Relaxed structures from a DFT study of the aqueous cleavage of the Si-O bond of Si(CH3)(OH)2-OSiH3 (a cluster model of a low-k organosilicate) by H2SO4; 3 further explicit waters, its parts already together

They can include metastable forms and fragments. Learned potentials proposed many of the starting structures.

The reactants' complex (1 C, 16 H, 10 O, 1 S and 2 Si atoms, singlet), relaxed in B3LYP-D4 in a continuum of water:
30
pbc="F F F"
C -0.255 -2.482 -2.157
Si -0.388 -1.346 -0.719
O -1.28 0.002 -1.073
O 1.145 -0.876 -0.298
O -1.115 -2.043 0.556
Si -1.929 -2.03 1.986
O 1.599 2.788 -0.827
S 1.626 2.078 -2.116
O 2.368 2.79 -3.134
O 0.286 1.658 -2.536
O 2.47 0.749 -1.885
O 0.41 2.25 1.413
O 1.548 0.038 2.238
O -1.989 1.589 1.001
H 0.321 -3.384 -1.895
H -1.254 -2.791 -2.502
H 0.257 -1.976 -2.991
H -0.813 0.664 -1.642
H 1.992 0.114 -1.261
H -3.275 -1.44 1.797
H -1.174 -1.239 2.988
H -2.056 -3.43 2.452
H 0.855 1.426 1.789
H -1.88 1.015 0.201
H 2.465 0.116 2.547
H 0.84 2.434 0.513
H 1.315 -0.582 0.632
H 1.069 -0.432 2.941
H -0.596 2.019 1.253
H -2.564 2.322 0.731

The products' complex (1 C, 16 H, 10 O, 1 S and 2 Si atoms, singlet), relaxed in B3LYP-D4 in a continuum of water:
30
pbc="F F F"
C 3.227 0.344 0.414
Si 1.649 -0.012 -0.443
O 0.704 -1.14 0.313
O 1.907 -0.528 -1.963
O -0.543 0.109 2.327
Si 0.123 0.861 3.653
O -0.944 1.384 -2.166
S -0.67 1.932 -0.845
O -0.584 3.375 -0.802
O -1.573 1.38 0.182
O 0.788 1.441 -0.431
O -0.495 -1.124 -3.216
O -3.143 -0.832 -0.296
O -1.224 -2.3 -1.033
H 3.853 -0.562 0.45
H 3.036 0.676 1.447
H 3.786 1.136 -0.108
H 0.274 -0.841 1.158
H 1.15 -0.816 -2.523
H 0.863 -0.191 4.384
H -0.939 1.437 4.514
H 1.048 1.941 3.23
H -1.017 0.659 1.655
H -2.658 0.005 -0.103
H -0.821 -0.213 -3.046
H -0.72 -1.348 -4.133
H -2.057 -1.756 -0.715
H -3.544 -1.102 0.545
H -1.019 -1.968 -1.971
H -0.456 -1.95 -0.476

An intermediate (1 C, 16 H, 10 O, 1 S and 2 Si atoms, singlet), relaxed in B3LYP-D4 in a continuum of water:
30
pbc="F F F"
C 0.718 2.412 1.96
Si 0.245 0.946 0.928
O -0.696 -0.287 1.552
O 1.809 -0.081 1.694
O 0.971 0.63 -0.509
Si 1.198 1.069 -2.071
O -3.098 0.422 0.438
S -2.44 1.341 -0.503
O -2.005 0.614 -1.724
O -1.16 1.855 0.2
O -3.228 2.512 -0.836
O -0.459 -2.625 0.251
O -1.511 -1.847 -1.896
O 2.3 -2.36 0.45
H 0.975 3.251 1.291
H 1.57 2.228 2.627
H -0.146 2.732 2.562
H -1.66 -0.158 1.402
H -0.851 -1.929 -2.608
H 0.726 -0.012 -2.967
H 0.502 2.337 -2.393
H 2.654 1.259 -2.285
H -1.075 -2.204 -1.01
H -1.723 -0.833 -1.785
H 2.712 -2.214 -0.416
H -0.559 -1.837 0.851
H -0.925 -3.363 0.677
H 1.754 -0.289 2.641
H 2.027 -0.945 1.222
H 1.374 -2.626 0.257

An intermediate (1 C, 16 H, 10 O, 1 S and 2 Si atoms, singlet), relaxed in B3LYP-D4 in a continuum of water:
30
pbc="F F F"
C 0.75 2.577 0.85
Si -0.039 1.05 0.155
O -0.543 -0.169 1.19
O 0.067 0.697 -1.466
O 1.714 0.141 0.211
Si 2.551 -0.516 -1.1
O -3.306 0.145 0.77
S -3.042 1.095 -0.316
O -2.813 0.378 -1.602
O -1.7 1.801 0.022
O -4.04 2.138 -0.452
O -0.563 -2.617 0.083
O -2.129 -2.085 -1.756
O 2.669 -0.176 2.584
H 1.516 2.949 0.152
H 1.26 2.341 1.797
H 0.021 3.378 1.033
H -1.5 -0.14 1.395
H -1.659 -2.178 -2.604
H 2.883 0.546 -2.069
H 3.794 -1.06 -0.504
H 1.784 -1.608 -1.729
H -0.963 -3.246 0.704
H -2.41 -1.1 -1.668
H 3.586 0.132 2.668
H -1.444 -2.334 -0.959
H -0.471 -1.76 0.58
H -0.774 0.728 -1.952
H 2.109 0.008 1.14
H 2.695 -1.112 2.843

A reactant or product on its own (1 C, 6 H, 6 O, 1 S and 1 Si atoms, singlet), relaxed in B3LYP-D4 in a continuum of water:
15
pbc="F F F"
C 1.105 1.586 -1.268
Si -0.066 0.739 -0.156
O -0.652 1.776 0.948
O -1.237 -0.176 -0.861
O 0.801 -0.522 0.621
S 0.242 -1.823 1.278
O -0.757 -1.46 2.24
O 1.345 -2.629 1.683
O -0.43 -2.562 0.066
H 1.924 2.042 -0.69
H 1.531 0.873 -1.99
H 0.584 2.383 -1.822
H -1.318 1.501 1.598
H -2.057 0.199 -1.217
H -1.015 -1.926 -0.43
